Relaxed point defects in Ca2BiVO6 (Cmc21)

Each is one defect in a periodic cell, named by the atoms that it adds and removes. Nearby atoms may have rearranged, and its site needn't be the most stable one. Unless it was free, the lattice is the bulk crystal's, which may come from another functional.

Ca in place of one V atom (Bi8Ca17O48V7, charge -3), relaxed in r2SCAN:
80
Lattice="-8.8777 0 5.5444 -8.8777 0 -5.5444 0 -11.9367 0" pbc="T T T"
Bi -8.876 -7.272 -5.246
O -10.381 -8.706 -4.082
O -7.369 -8.707 -4.077
O -10.224 -5.814 -4.112
O -7.528 -5.813 -4.112
O -8.879 -2.389 -4.111
O -8.877 -11.553 -3.847
Ca -11.579 -7.231 -2.913
Ca -6.171 -7.229 -2.914
Ca -10.513 -1.124 -2.868
Ca -7.242 -1.123 -2.869
Ca -8.877 -9.64 -2.809
Bi -13.345 -10.842 -2.651
Bi -8.876 -4.876 -2.67
Bi -4.408 -10.842 -2.649
O -10.248 -6.103 -1.389
O -7.502 -6.101 -1.388
O -11.931 -0.015 -1.351
O -5.823 -0.016 -1.35
O -13.292 -3.782 -1.341
O -4.462 -3.784 -1.342
O -14.665 -0.073 -1.328
O -3.09 -0.077 -1.329
O -14.59 -8.996 -1.014
O -3.161 -9.001 -1.014
O -11.867 -8.923 -1.018
O -5.882 -8.921 -1.016
O -13.31 -6.596 -1.012
O -4.435 -6.597 -1.011
O -8.879 -0.588 -0.96
O -10.265 -2.948 -0.911
O -7.491 -2.948 -0.911
O -8.875 -9.468 -0.648
V -13.252 -8.18 -0.324
V -4.496 -8.181 -0.323
V -8.878 -2.175 -0.26
Ca -15.078 -4.75 -0.048
Ca -11.557 -4.767 -0.023
Ca -6.198 -4.764 -0.022
Ca -2.678 -4.756 -0.049
Ca -16.037 -10.598 0.144
Ca -10.597 -10.618 0.093
Ca -7.153 -10.617 0.092
Ca -1.71 -10.605 0.142
Bi -8.875 -7.154 0.056
Bi -13.269 -1.075 0.095
Bi -4.485 -1.077 0.095
O -14.607 -11.873 1.417
O -3.147 -11.873 1.416
O -13.217 -8.196 1.4
O -4.532 -8.196 1.4
O -10.284 -5.932 1.418
O -7.469 -5.931 1.419
O -11.928 -11.902 1.454
O -5.825 -11.902 1.454
O -8.878 -2.181 1.463
O -13.357 -5.315 1.73
O -4.399 -5.315 1.732
O -11.943 -2.993 1.833
O -5.813 -2.993 1.835
O -14.706 -2.946 1.823
O -3.05 -2.945 1.823
O -8.872 -11.359 1.933
O -10.285 -9.02 1.986
O -7.462 -9.018 1.986
V -13.343 -3.753 2.477
V -4.412 -3.752 2.477
V -8.873 -9.77 2.605
Ca -11.565 -7.237 2.786
Ca -6.183 -7.232 2.786
Ca -10.601 -1.28 2.814
Ca -7.157 -1.275 2.815
Bi -8.876 -4.992 2.901
O -10.28 -6.068 4.174
O -7.469 -6.064 4.173
O -8.873 -9.763 4.324
O -8.884 -0.749 4.504
O -10.274 -3.028 4.568
O -7.481 -3.021 4.568
V -8.879 -2.293 5.255

Ca in place of one V atom (Bi8Ca17O48V7, charge -2, atomic moments summing to 0.8 μB), loosely relaxed in r2SCAN:
80
Lattice="-8.8777 0 5.5444 -8.8777 0 -5.5444 0 -11.9367 0" pbc="T T T"
Bi -8.876 -7.307 -5.227
O -10.358 -8.687 -4.074
O -7.392 -8.685 -4.073
O -10.227 -5.806 -4.103
O -7.526 -5.805 -4.103
O -8.878 -2.404 -4.105
O -8.874 -11.539 -3.832
Ca -11.6 -7.225 -2.914
Ca -6.151 -7.223 -2.914
Ca -10.523 -1.129 -2.868
Ca -7.231 -1.129 -2.868
Ca -8.875 -9.635 -2.791
Bi -13.348 -10.842 -2.65
Bi -8.877 -4.853 -2.707
Bi -4.405 -10.844 -2.65
O -10.229 -6.12 -1.377
O -7.522 -6.118 -1.376
O -11.921 -11.932 -1.345
O -5.833 -11.933 -1.344
O -13.283 -3.792 -1.34
O -4.471 -3.792 -1.341
O -14.665 -0.076 -1.329
O -3.089 -0.078 -1.329
O -14.581 -9.008 -1.011
O -3.169 -9.011 -1.01
O -11.85 -8.924 -1.022
O -5.9 -8.922 -1.022
O -13.304 -6.611 -1.012
O -4.442 -6.611 -1.011
O -10.259 -2.897 -0.923
O -7.498 -2.896 -0.922
O -8.879 -0.5 -0.922
O -8.876 -9.26 -0.599
V -13.24 -8.192 -0.322
V -4.509 -8.193 -0.322
V -8.879 -2.116 -0.262
Bi -8.875 -7.107 0.03
Ca -2.688 -4.75 -0.05
Ca -15.068 -4.747 -0.049
Ca -11.553 -4.735 -0.018
Ca -6.202 -4.731 -0.017
Ca -16.042 -10.621 0.137
Ca -10.608 -10.617 0.112
Ca -7.142 -10.616 0.112
Ca -1.706 -10.624 0.135
Bi -13.262 -1.074 0.088
Bi -4.491 -1.074 0.089
O -14.6 -11.879 1.416
O -11.916 -11.899 1.449
O -5.836 -11.898 1.45
O -3.152 -11.877 1.415
O -13.214 -8.22 1.402
O -4.537 -8.22 1.402
O -10.248 -6.018 1.378
O -7.505 -6.017 1.378
O -8.878 -2.177 1.456
O -13.352 -5.337 1.736
O -4.403 -5.336 1.737
O -14.695 -2.961 1.816
O -11.925 -3.03 1.827
O -5.83 -3.029 1.828
O -3.06 -2.961 1.817
O -8.873 -11.351 1.919
O -10.287 -9.026 1.98
O -7.462 -9.024 1.979
V -13.337 -3.77 2.474
V -4.418 -3.77 2.475
V -8.874 -9.77 2.604
Ca -11.571 -7.281 2.802
Ca -6.179 -7.278 2.802
Ca -10.605 -1.288 2.814
Ca -7.151 -1.285 2.814
Bi -8.876 -5.004 2.922
O -10.294 -6.044 4.146
O -7.458 -6.043 4.145
O -8.874 -9.758 4.322
O -8.88 -0.747 4.519
O -10.266 -3.037 4.559
O -7.489 -3.034 4.559
V -8.879 -2.295 5.256

Ca in place of one Bi atom (Bi7Ca17O48V8, charge -1), loosely relaxed in r2SCAN:
80
Lattice="-8.8777 0 5.5444 -8.8777 0 -5.5444 0 -11.9367 0" pbc="T T T"
Ca -8.88 -7.168 -5.434
O -10.283 -5.908 -4.1
O -7.475 -5.914 -4.099
O -8.88 -2.144 -4.059
O -8.88 -11.26 -3.797
O -10.242 -8.92 -3.798
O -7.498 -8.934 -3.789
V -8.875 -9.689 -3.09
Ca -11.57 -7.202 -2.796
Ca -6.182 -7.201 -2.796
Bi -8.876 -4.931 -2.784
Ca -10.636 -1.28 -2.752
Ca -7.121 -1.284 -2.751
Bi -13.318 -10.847 -2.677
Bi -4.441 -10.848 -2.677
O -8.879 -9.721 -1.365
O -10.231 -6.034 -1.358
O -7.523 -6.034 -1.357
O -14.666 -0.063 -1.355
O -3.091 -0.061 -1.355
O -13.322 -3.777 -1.311
O -4.438 -3.775 -1.312
O -11.963 -0.051 -1.347
O -5.796 -0.051 -1.348
O -14.67 -8.97 -0.962
O -3.083 -8.968 -0.962
O -13.299 -6.617 -0.985
O -4.456 -6.617 -0.985
O -8.881 -0.591 -0.968
O -11.909 -8.957 -0.945
O -5.845 -8.957 -0.941
O -10.28 -2.914 -0.898
O -7.481 -2.913 -0.898
V -13.297 -8.19 -0.28
V -4.456 -8.189 -0.279
V -8.881 -2.167 -0.244
Ca -16.011 -10.674 -0.008
Ca -10.602 -10.67 0.007
Ca -7.154 -10.669 0.007
Ca -1.743 -10.673 -0.008
Ca -15.098 -4.772 -0.013
Ca -2.661 -4.77 -0.014
Ca -11.555 -4.712 -0.005
Ca -6.203 -4.71 -0.004
Bi -8.877 -7.05 0.065
Bi -13.313 -1.096 0.099
Bi -4.443 -1.093 0.1
O -14.674 -11.884 1.418
O -11.957 -11.877 1.417
O -5.801 -11.877 1.418
O -3.082 -11.88 1.417
O -13.317 -8.204 1.444
O -4.434 -8.202 1.446
O -10.233 -5.934 1.388
O -7.523 -5.934 1.389
O -8.88 -2.144 1.477
O -13.293 -5.348 1.791
O -4.467 -5.346 1.79
O -14.693 -3.001 1.846
O -11.931 -2.995 1.84
O -5.828 -2.993 1.841
O -3.068 -2.998 1.848
O -8.876 -11.287 1.872
O -10.258 -8.982 1.852
O -7.493 -8.983 1.852
V -13.311 -3.777 2.508
V -4.449 -3.776 2.509
V -8.876 -9.703 2.561
Ca -11.58 -7.215 2.755
Ca -6.174 -7.214 2.755
Ca -10.627 -1.279 2.789
Ca -7.133 -1.278 2.789
Bi -8.878 -4.966 2.935
O -10.281 -6.065 4.15
O -7.477 -6.066 4.149
O -8.876 -9.588 4.304
O -10.27 -2.927 4.65
O -8.88 -0.594 4.572
O -7.492 -2.929 4.65
V -8.88 -2.166 5.305

V in place of one O atom (Bi8Ca16O47V9, charge +1, atomic moments summing to 1.8 μB), loosely relaxed in r2SCAN:
80
Lattice="-8.8777 0 5.5444 -8.8777 0 -5.5444 0 -11.9367 0" pbc="T T T"
Bi -8.846 -7.119 -5.496
O -10.495 -6.182 -4.337
O -8.924 -1.844 -4.222
Bi -8.978 -4.574 -3.983
O -8.637 -11.188 -3.847
O -10.226 -9.045 -3.657
O -7.45 -8.775 -3.69
V -8.77 -9.682 -3.039
Ca -7.196 -1.066 -2.881
Ca -10.703 -1.468 -2.78
Bi -13.212 -10.886 -2.72
Bi -4.381 -10.836 -2.696
Ca -11.49 -7.293 -2.707
Ca -6.063 -7.199 -2.705
V -8.778 -4.817 -1.441
O -4.576 -3.789 -1.36
O -11.923 -0.14 -1.377
O -5.773 -0.052 -1.398
O -3.068 -0.06 -1.37
O -14.65 -0.003 -1.397
O -8.762 -9.799 -1.31
O -7.443 -6.073 -1.309
O -10.176 -6.032 -1.261
O -13.294 -3.724 -1.319
O -8.914 -0.797 -1.095
O -4.302 -6.595 -0.963
O -11.823 -8.964 -0.863
O -2.94 -8.972 -0.881
O -14.6 -8.864 -0.928
O -5.702 -8.894 -0.943
O -13.143 -6.595 -0.944
O -10.23 -3.221 -0.914
O -7.601 -3.283 -0.807
V -13.199 -8.161 -0.224
V -4.312 -8.172 -0.231
Ca -2.748 -4.745 -0.168
V -8.921 -2.295 -0.25
Ca -15.099 -4.548 -0.142
Ca -10.526 -10.777 -0.049
Ca -1.624 -10.768 0
Ca -6.988 -10.613 -0.006
Ca -15.897 -10.545 -0.02
Bi -4.396 -1.113 0.046
Ca -11.711 -4.856 0.072
Ca -6.078 -4.847 0.105
Bi -13.344 -1.065 0.064
Bi -8.911 -7.243 0.218
O -11.93 -11.893 1.383
O -5.703 -11.881 1.386
O -14.618 -11.784 1.378
O -10.254 -6.026 1.441
O -7.546 -6.042 1.418
O -8.949 -2.164 1.446
O -3.003 -0.03 1.399
O -4.361 -8.212 1.486
O -13.226 -8.144 1.503
O -8.705 -11.324 1.687
O -13.68 -5.326 1.727
O -3.12 -3.095 1.727
O -10.148 -9.029 1.764
O -7.406 -8.959 1.808
O -12.081 -3.109 1.786
O -5.874 -3.052 1.837
O -14.857 -2.904 1.804
O -4.548 -5.41 1.868
V -8.762 -9.791 2.461
V -13.521 -3.764 2.463
V -4.482 -3.807 2.495
Ca -10.731 -1.363 2.742
Ca -7.153 -1.199 2.731
Ca -11.44 -7.416 2.843
Ca -6.074 -7.245 2.799
Bi -8.819 -4.909 2.828
O -10.122 -6.068 4.126
O -7.41 -5.994 4.146
O -8.79 -9.763 4.181
O -8.983 -0.608 4.36
O -10.37 -2.899 4.508
O -7.526 -2.848 4.503
V -8.96 -2.129 5.158

V in place of one O atom (Bi8Ca16O47V9, charge +3, atomic moments summing to 1.8 μB), loosely relaxed in r2SCAN:
80
Lattice="-8.8777 0 5.5444 -8.8777 0 -5.5444 0 -11.9367 0" pbc="T T T"
O -10.105 -5.974 -4.209
O -8.9 -2.187 -4.194
O -8.697 -11.235 -3.83
O -10.159 -8.942 -3.793
O -7.425 -8.819 -3.728
O -6.029 -2.982 -3.676
Bi -8.445 -4.627 -3.61
V -8.778 -9.682 -3.086
Ca -11.409 -7.217 -2.767
Ca -10.678 -1.466 -2.774
Ca -7.207 -1.1 -2.841
Bi -13.186 -10.906 -2.723
Bi -4.395 -10.889 -2.7
Ca -6.039 -7.273 -2.685
O -7.387 -5.659 -1.871
O -14.637 -11.926 -1.388
O -8.816 -9.746 -1.355
O -4.439 -3.816 -1.387
O -13.237 -3.709 -1.37
O -11.921 -0.165 -1.365
O -3.092 -0.104 -1.362
O -5.807 -0.044 -1.386
O -10.155 -6.039 -1.197
O -14.508 -8.931 -1.023
O -13.256 -6.56 -0.974
V -8.762 -4.697 -0.972
O -8.982 -0.728 -1.033
O -5.758 -8.886 -0.879
O -4.328 -6.636 -0.924
O -2.986 -9.017 -0.824
O -11.695 -8.807 -0.832
O -10.127 -3.277 -0.774
O -7.481 -3.056 -0.735
V -13.18 -8.145 -0.265
Ca -15.025 -4.647 -0.31
V -4.348 -8.207 -0.175
Ca -2.715 -4.793 -0.072
V -8.872 -2.19 -0.136
Ca -10.54 -10.822 -0.036
Ca -1.643 -10.816 -0.007
Ca -7.033 -10.6 -0.009
Ca -15.871 -10.546 -0.008
Ca -6.015 -4.751 -0.016
Ca -11.777 -4.867 0.061
Bi -13.353 -1.099 0.056
Bi -4.45 -1.104 0.063
Bi -9.245 -7.384 0.239
O -8.014 -5.566 0.765
O -14.638 -11.836 1.389
O -5.707 -11.826 1.384
O -13.286 -8.184 1.449
O -2.996 -0.08 1.405
O -11.936 -0.019 1.395
O -4.328 -8.199 1.543
O -10.47 -6.162 1.514
O -8.93 -2.118 1.562
O -13.686 -5.372 1.694
O -3.013 -3.153 1.712
O -12.107 -3.147 1.721
O -8.611 -11.253 1.784
O -10.239 -9.103 1.814
O -7.543 -8.756 1.809
O -4.554 -5.403 1.804
O -5.777 -2.985 1.804
V -13.519 -3.82 2.445
V -8.785 -9.723 2.516
V -4.42 -3.794 2.451
Ca -7.108 -1.165 2.742
Ca -6.026 -7.281 2.803
Bi -9.061 -4.903 2.771
Ca -10.809 -1.456 2.791
Ca -11.584 -7.525 2.897
O -7.546 -6.011 3.935
O -10.239 -6.184 4.162
O -8.804 -9.626 4.253
O -10.21 -3.129 4.506
O -7.464 -2.884 4.495
O -9.018 -0.654 4.452
V -8.893 -2.203 5.152
Bi -8.896 -7.178 5.473

V in place of one O atom (Bi8Ca16O47V9, charge +5), loosely relaxed in r2SCAN:
80
Lattice="-8.8777 0 5.5444 -8.8777 0 -5.5444 0 -11.9367 0" pbc="T T T"
V -8.41 -0.488 -4.618
O -7.546 -5.966 -4.211
O -10.26 -5.779 -4.227
O -8.792 -2.146 -3.963
O -9.652 -11.384 -3.782
O -7.684 -9.204 -3.603
O -10.384 -8.839 -3.588
V -9.14 -9.785 -2.946
Ca -11.671 -6.989 -2.875
Ca -6.296 -7.294 -2.828
Bi -8.856 -4.918 -2.73
Bi -13.323 -10.686 -2.542
Ca -10.56 -1.49 -2.465
Bi -4.434 -10.767 -2.409
Ca -6.929 -1.846 -2.395
O -7.566 -6.095 -1.434
O -10.253 -5.962 -1.442
O -4.605 -3.51 -1.364
O -5.746 -0.262 -1.36
O -11.975 -0.121 -1.367
O -9.053 -9.893 -1.265
O -14.416 -8.871 -1.343
O -13.311 -3.513 -1.335
O -14.649 -11.738 -1.234
O -3.27 -8.91 -1.172
O -3.05 -11.82 -1.089
O -5.96 -8.99 -0.952
O -4.621 -6.561 -0.955
O -11.769 -8.776 -0.878
O -13.255 -6.436 -0.913
O -8.714 -0.784 -0.927
O -7.566 -3.18 -0.672
O -10.318 -2.919 -0.715
V -13.207 -8.056 -0.352
V -4.6 -8.15 -0.319
Ca -1.798 -10.192 -0.105
Ca -15.033 -4.813 -0.101
Ca -2.777 -4.668 -0.095
V -8.876 -2.268 -0.05
Ca -7.199 -10.788 0.02
Ca -15.717 -10.071 -0.042
Bi -8.961 -7.092 -0.018
Bi -0.102 -6.964 -0.004
Ca -6.173 -4.856 -0.023
Ca -11.602 -4.717 -0.03
Bi -13.344 -1.171 0.021
Bi -4.455 -1.256 0.076
Ca -10.756 -10.633 0.19
O -13.528 -8.328 1.319
O -10.293 -5.985 1.323
O -7.593 -5.995 1.314
O -15.666 -0.176 1.298
O -5.5 -11.831 1.45
O -4.449 -8.211 1.385
O -12.299 -11.871 1.516
O -14.683 -3.114 1.638
O -5.754 -2.843 1.731
O -8.88 -2.141 1.661
O -8.942 -11.352 1.829
O -7.51 -9.072 1.803
O -4.441 -5.246 1.826
O -11.98 -2.944 1.766
O -3.043 -2.869 1.797
O -13.234 -5.388 1.884
O -10.307 -9.044 1.976
V -8.87 -9.781 2.55
V -13.316 -3.771 2.45
V -4.428 -3.642 2.479
Ca -6.254 -7.231 2.638
Ca -11.672 -7.192 2.678
Bi -8.938 -4.945 2.729
Ca -10.689 -1.256 2.852
Ca -7.096 -1.211 2.855
O -7.589 -6.081 4.1
O -10.339 -6 4.104
O -8.765 -9.782 4.3
O -7.488 -3.086 4.508
O -10.394 -2.9 4.596
O -8.772 -0.68 4.672
V -8.872 -2.447 5.24

V in place of one O atom (Bi8Ca16O47V9, charge +7), loosely relaxed in r2SCAN:
80
Lattice="-8.8777 0 5.5444 -8.8777 0 -5.5444 0 -11.9367 0" pbc="T T T"
O -10.486 -5.806 -4.28
O -9.04 -2.273 -4.173
O -8.762 -11.285 -3.744
O -10.14 -8.914 -3.685
O -7.427 -8.871 -3.692
O -7.688 -5.662 -3.251
Bi -10.05 -4.023 -3.206
V -8.769 -9.709 -3.024
Ca -7.078 -1.127 -2.946
Bi -13.283 -10.813 -2.757
Ca -11.503 -7.301 -2.766
Ca -10.482 -0.833 -2.776
Bi -4.333 -10.901 -2.703
Ca -6.001 -7.369 -2.619
V -8.223 -5.432 -1.661
O -14.65 -11.917 -1.415
O -9.855 -5.997 -1.441
O -5.724 -0.115 -1.432
O -3.002 -0.08 -1.363
O -11.906 -11.85 -1.35
O -8.796 -9.774 -1.281
O -4.702 -3.697 -1.27
O -13.391 -3.786 -1.205
O -7.918 -3.783 -0.973
O -8.671 -0.945 -1.036
O -5.562 -9 -0.899
O -14.293 -8.942 -0.941
O -4.384 -6.57 -0.876
O -10.514 -2.911 -0.913
O -13.113 -6.527 -0.841
O -2.791 -8.756 -0.708
O -7.296 -6.435 -0.675
O -11.419 -8.615 -0.645
Ca -2.911 -4.789 -0.333
V -9.001 -2.427 -0.285
V -13.031 -8.097 -0.151
Ca -6.959 -10.672 -0.066
Ca -1.641 -10.714 -0.054
V -4.295 -8.146 -0.128
Ca -15.781 -10.494 0.014
Bi -13.286 -1.04 -0.002
Ca -10.535 -10.8 0.096
Bi -0.222 -7.191 0.101
Ca -15.136 -4.655 0.143
Bi -4.365 -1.051 0.058
Bi -9.361 -7.692 0.248
Ca -11.689 -4.755 0.222
Ca -6.041 -4.656 0.227
O -14.569 -11.816 1.349
O -5.715 -11.865 1.362
O -3.01 -11.828 1.374
O -10.119 -6.062 1.442
O -8.947 -2.33 1.398
O -11.887 -0.036 1.41
O -13.233 -8.158 1.537
O -4.404 -8.13 1.59
O -7.61 -8.594 1.805
O -3.063 -3.222 1.807
O -14.786 -2.949 1.77
O -8.57 -11.191 1.86
O -10.238 -9.07 1.876
O -13.557 -5.355 1.87
O -11.998 -3.184 1.946
O -5.855 -2.981 1.918
O -4.806 -5.402 2.058
V -13.5 -3.765 2.543
V -8.739 -9.654 2.576
V -4.569 -3.811 2.648
Ca -7.135 -1.119 2.715
Ca -10.733 -1.411 2.754
Ca -11.557 -7.403 2.881
Bi -8.959 -4.89 3.05
Ca -6.033 -7.304 3.052
O -10.262 -6.119 4.165
O -8.717 -9.517 4.304
O -7.591 -6.064 4.373
O -10.108 -3.279 4.385
O -8.992 -0.732 4.442
O -7.45 -2.94 4.567
V -8.882 -2.263 5.139

V in place of one O atom (Bi8Ca16O47V9, charge -1, atomic moments summing to 3.6 μB), loosely relaxed in r2SCAN:
80
Lattice="-8.8777 0 5.5444 -8.8777 0 -5.5444 0 -11.9367 0" pbc="T T T"
V -8.851 -7.371 -4.019
O -10.15 -5.967 -3.99
O -8.776 -2.15 -4.038
O -7.438 -6.008 -3.897
O -9.024 -11.249 -3.823
O -7.523 -8.886 -3.632
O -10.27 -8.756 -3.575
O -11.864 -2.957 -3.571
V -8.922 -9.776 -2.895
Ca -6.104 -7.36 -2.677
Ca -11.754 -7.15 -2.715
Ca -7.027 -1.377 -2.679
Ca -10.513 -1.186 -2.723
Bi -13.357 -10.852 -2.623
Bi -4.431 -10.832 -2.631
Bi -8.887 -4.874 -2.447
O -3.02 -11.886 -1.272
O -10.481 -5.966 -1.282
O -14.658 -0.09 -1.283
O -11.952 -0.056 -1.312
O -5.72 -0.093 -1.312
O -8.92 -9.749 -1.162
O -13.325 -3.795 -1.233
O -4.284 -3.754 -1.231
O -12.114 -8.948 -0.965
O -13.533 -6.632 -0.99
O -8.704 -0.646 -1.034
O -14.891 -8.971 -0.913
O -5.78 -9.046 -0.948
O -2.932 -8.626 -0.921
O -4.791 -6.531 -0.93
O -16.29 -3.052 -0.863
O -7.401 -3.033 -0.87
O -10.209 -2.898 -0.871
V -13.496 -8.192 -0.276
V -4.478 -8.116 -0.225
V -8.776 -2.175 -0.206
Ca -7.154 -10.73 0.035
Bi -8.9 -6.974 -0.027
Ca -16.116 -10.784 0.055
Ca -10.716 -10.597 0.052
Ca -1.865 -10.442 0.13
Ca -15.086 -4.851 0.085
Ca -6.002 -4.659 0.072
Ca -11.542 -4.538 0.081
Bi -4.356 -1.063 0.14
Ca -2.496 -4.616 0.154
Bi -13.296 -1.092 0.151
O -7.458 -5.852 1.298
O -10.15 -5.818 1.38
O -14.682 -11.899 1.476
O -11.97 -11.89 1.476
O -3.078 -11.819 1.487
O -4.479 -8.254 1.528
O -13.389 -8.181 1.451
O -8.804 -2.192 1.543
O -5.789 -0.001 1.457
O -8.986 -11.326 1.708
O -10.406 -9.051 1.837
O -7.547 -9.066 1.815
O -13.149 -5.348 1.841
O -4.301 -5.336 1.837
O -14.608 -3.075 1.927
O -5.748 -3.049 1.88
O -11.843 -2.949 1.931
V -8.976 -9.78 2.476
Ca -11.612 -7.129 2.643
V -13.192 -3.783 2.589
V -4.36 -3.777 2.592
Ca -6.257 -7.279 2.669
Bi -8.826 -4.722 2.75
Ca -7.044 -1.349 2.844
Ca -10.518 -1.15 2.847
O -7.495 -5.921 4.064
O -10.362 -5.761 4.062
O -8.977 -10.044 4.208
Bi -9.026 -7.461 4.475
O -8.672 -0.695 4.541
O -10.207 -2.881 4.668
V -8.768 -2.212 5.326

V in place of one O atom (Bi8Ca16O47V9, charge -3, atomic moments summing to 2 μB), relaxed in r2SCAN:
80
Lattice="-8.8777 0 5.5444 -8.8777 0 -5.5444 0 -11.9367 0" pbc="T T T"
Bi -8.813 -7.119 -5.383
O -10.315 -6.084 -4.259
O -8.941 -2.095 -4.053
O -8.914 -11.315 -3.854
O -7.382 -6.005 -3.828
O -7.401 -9.094 -3.69
O -10.205 -8.953 -3.725
O -6.196 -3.457 -3.415
O -12.343 -2.346 -3.317
V -8.85 -9.779 -3.065
Ca -11.642 -7.292 -2.787
Bi -10.018 -4.349 -2.838
Bi -4.411 -10.884 -2.656
Ca -7.077 -1.395 -2.729
Ca -10.534 -0.981 -2.691
Ca -6.025 -7.483 -2.648
V -7.411 -4.681 -2.472
O -11.962 -11.791 -1.35
O -8.885 -9.876 -1.36
O -10.714 -5.825 -1.422
O -5.712 -0.159 -1.375
O -14.685 -0.138 -1.386
O -3.005 -0.068 -1.381
O -13.377 -3.811 -1.168
O -2.945 -8.948 -1.073
O -4.378 -3.64 -1.138
O -8.662 -0.707 -1.089
O -5.716 -9.135 -0.997
O -11.944 -8.899 -0.994
O -13.524 -6.71 -1.016
O -4.395 -6.584 -1.026
O -7.408 -3.189 -0.995
O -14.704 -9.116 -0.883
O -1.381 -3.083 -0.853
O -10.405 -2.757 -0.94
O -16.343 -3.028 -0.748
Bi -8.657 -6.524 -0.403
V -13.354 -8.235 -0.276
V -4.338 -8.234 -0.25
V -8.804 -2.273 -0.251
Ca -2.734 -4.984 -0.219
Ca -7.11 -10.757 -0.083
Ca -1.722 -10.607 -0.062
Ca -16.009 -10.833 0.025
Ca -10.63 -10.519 0.037
Bi -13.186 -1.089 0.049
Ca -14.975 -4.872 0.091
Bi -4.334 -1.101 0.121
Ca -5.993 -4.689 0.2
Ca -11.535 -4.481 0.205
O -11.897 -11.848 1.383
O -3.09 -11.684 1.374
O -10.151 -5.75 1.436
O -14.625 -0.096 1.414
O -5.825 -0.054 1.393
O -13.266 -8.248 1.452
O -4.491 -8.127 1.522
O -7.359 -5.985 1.452
O -8.89 -2.41 1.523
O -13.145 -5.349 1.741
O -4.169 -5.065 1.741
O -8.901 -11.432 1.808
O -7.383 -9.21 1.843
O -12.122 -2.812 1.845
O -10.183 -9.042 1.85
O -6.039 -3.181 2.043
V -8.823 -9.85 2.502
Ca -11.466 -7.245 2.651
V -13.333 -3.838 2.657
V -4.495 -3.625 2.662
Ca -10.607 -1.317 2.718
Bi -4.551 -10.836 2.828
Ca -6.276 -7.438 2.812
Bi -8.746 -4.943 2.834
Ca -7.203 -1.311 2.771
O -10.086 -6.216 4.13
O -8.786 -9.794 4.234
O -7.433 -6.127 4.309
O -8.869 -0.716 4.507
V -8.889 -2.249 5.317

V in place of one O atom (Bi8Ca16O47V9, charge +2, atomic moments summing to 0.9 μB), loosely relaxed in r2SCAN:
80
Lattice="-8.8777 0 5.5444 -8.8777 0 -5.5444 0 -11.9367 0" pbc="T T T"
O -10.437 -6.186 -4.333
O -8.89 -1.899 -4.231
Bi -8.936 -4.587 -3.962
O -8.637 -11.188 -3.844
O -10.238 -9.045 -3.689
O -7.493 -8.731 -3.7
V -8.785 -9.676 -3.045
Ca -7.177 -1.075 -2.881
Ca -10.688 -1.445 -2.81
Bi -13.205 -10.881 -2.722
Bi -4.371 -10.842 -2.705
Ca -11.509 -7.304 -2.72
Ca -6.087 -7.189 -2.681
V -8.802 -4.842 -1.459
O -11.914 -0.151 -1.389
O -3.061 -0.08 -1.38
O -14.64 0 -1.398
O -5.773 -0.043 -1.401
O -8.78 -9.785 -1.315
O -10.175 -6.039 -1.29
O -7.47 -5.993 -1.254
O -4.569 -3.785 -1.349
O -13.259 -3.711 -1.318
O -8.947 -0.826 -1.101
O -14.614 -8.871 -0.953
O -5.714 -8.882 -0.95
O -4.33 -6.584 -0.951
O -11.836 -8.947 -0.853
O -2.936 -8.942 -0.876
O -13.179 -6.587 -0.942
O -10.136 -3.349 -0.855
O -7.553 -3.25 -0.88
V -8.87 -2.31 -0.255
V -13.229 -8.162 -0.23
V -4.326 -8.166 -0.23
Ca -2.768 -4.757 -0.154
Ca -15.06 -4.562 -0.15
Ca -10.543 -10.776 -0.057
Ca -1.64 -10.77 -0.011
Ca -15.899 -10.556 -0.029
Ca -6.987 -10.598 -0.01
Bi -0.057 -7.211 -0.032
Bi -4.407 -1.103 0.043
Ca -11.723 -4.87 0.08
Ca -6.078 -4.799 0.141
Bi -13.335 -1.062 0.056
Bi -8.937 -7.266 0.283
O -11.92 -11.907 1.381
O -5.7 -11.858 1.381
O -14.613 -11.785 1.375
O -10.27 -6.03 1.441
O -8.889 -2.176 1.437
O -2.999 -0.03 1.389
O -13.291 -8.155 1.496
O -4.383 -8.203 1.486
O -7.562 -6.029 1.452
O -8.718 -11.296 1.721
O -10.154 -8.995 1.749
O -13.675 -5.341 1.749
O -3.082 -3.099 1.72
O -7.437 -8.925 1.794
O -12.062 -3.135 1.797
O -5.839 -3.041 1.838
O -14.839 -2.914 1.8
O -4.525 -5.4 1.872
V -8.778 -9.757 2.471
V -13.511 -3.772 2.474
V -4.446 -3.796 2.498
Ca -10.718 -1.374 2.732
Ca -7.119 -1.188 2.72
Ca -11.518 -7.412 2.808
Ca -6.083 -7.234 2.816
Bi -8.849 -4.922 2.863
O -10.177 -6.117 4.111
O -8.811 -9.667 4.202
O -7.465 -6.028 4.212
O -8.958 -0.587 4.364
O -10.301 -2.943 4.517
O -7.494 -2.856 4.494
V -8.914 -2.113 5.14
